Relaxed surfaces of ScBC (Cmcm)

Miller indices refer to the conventional cell with roughly a = 3.3 Å, b = 11.9 Å, c = 3.3 Å. A slab's termination, or an adsorbate's site, needn't be the most stable one. Unless it was free, the lattice is the bulk crystal's, which may come from another functional.

A (010) slab with CO added as an adsorbate (B16C17OSc16), relaxed in RPBE with the first 32 atoms held:
50
Lattice="0 6.7815 0 -6.4885 -3.3907 0 0 0 24.8429" pbc="T T F"
C -4.055 0 6.159
C -0.811 0 6.159
C -4.055 3.391 6.159
C -0.811 3.391 6.159
Sc -5.677 -1.695 6.395
Sc -5.677 1.695 6.395
Sc -2.433 1.695 6.395
Sc -2.433 5.086 6.395
B -4.055 0 7.659
B -0.811 0 7.659
B -4.055 3.391 7.659
B -0.811 3.391 7.659
B -5.677 0 8.632
B -2.433 0 8.632
B -5.677 3.391 8.632
B -2.433 3.391 8.632
Sc -4.055 -1.695 10.001
Sc -4.055 1.695 10.001
Sc -0.811 1.695 10.001
Sc -0.811 5.086 10.001
C -5.677 0 10.117
C -2.433 0 10.117
C -5.677 3.391 10.117
C -2.433 3.391 10.117
C -4.055 -1.695 12.225
C -4.055 1.695 12.225
C -0.811 1.695 12.225
C -0.811 5.086 12.225
Sc -5.677 0 12.342
Sc -2.433 0 12.342
Sc -5.677 3.391 12.342
Sc -2.433 3.391 12.342
B -4.02 -1.695 13.727
B -4.064 1.695 13.703
B -0.8 1.695 13.703
B -0.847 5.086 13.727
B -5.667 -1.695 14.647
B -5.689 1.695 14.648
B -2.433 1.695 14.662
B -2.433 5.086 14.654
Sc -4.107 0.074 15.842
Sc -0.758 0.074 15.844
Sc -4.107 3.317 15.842
Sc -0.758 3.317 15.844
C -5.676 -1.695 16.157
C -5.679 1.695 16.157
C -2.432 1.695 16.161
C -2.432 5.086 16.226
C -2.441 5.086 17.532
O -2.447 5.086 18.723
